Relaxed structures from a DFT study of gaseous MgEt(OH); name: ethyl(hydroxo)magnesium

They can include metastable forms and fragments. An ion may have rearranged or come apart. Learned potentials proposed many of the starting structures.

The neutral form of MgEt(OH) (2 C, 6 H, 1 Mg and 1 O atoms, singlet), relaxed in ωB97X-D3(BJ):
10
pbc="F F F"
Mg -0.381 1.235 -0.77
C 0.406 -1.429 0.562
C 0.082 0.042 0.877
H -0.43 -1.935 0.068
H 0.639 -2.009 1.463
H 1.269 -1.522 -0.106
H 0.927 0.495 1.41
H -0.756 0.086 1.585
O -0.779 2.252 -2.165
H -0.977 2.785 -2.923

The cation of MgEt(OH) (2 C, 6 H, 1 Mg and 1 O atoms, charge +1, doublet), relaxed in ωB97X-D3(BJ):
10
pbc="F F F"
Mg -0.543 1.006 -0.615
C 0.564 -0.97 0.379
C -0.143 -0.071 1.347
H -0.091 -1.461 -0.354
H 0.989 -1.807 0.962
H 1.434 -0.515 -0.114
H 0.436 0.615 1.963
H -1.121 -0.358 1.728
O -0.671 1.547 -2.245
H -0.853 2.014 -3.053

The anion of MgEt(OH) (2 C, 6 H, 1 Mg and 1 O atoms, charge -1, doublet), relaxed in ωB97X-D3(BJ):
10
pbc="F F F"
Mg 1.48 -0.594 0.337
C -1.476 0.574 0.616
C -0.388 0.181 -0.392
H -2.399 0.961 0.153
H -1.768 -0.278 1.242
H -1.12 1.347 1.307
H -0.142 1.05 -1.023
H -0.789 -0.572 -1.089
O 2.89 -1.169 -0.759
H 3.709 -1.501 -0.393
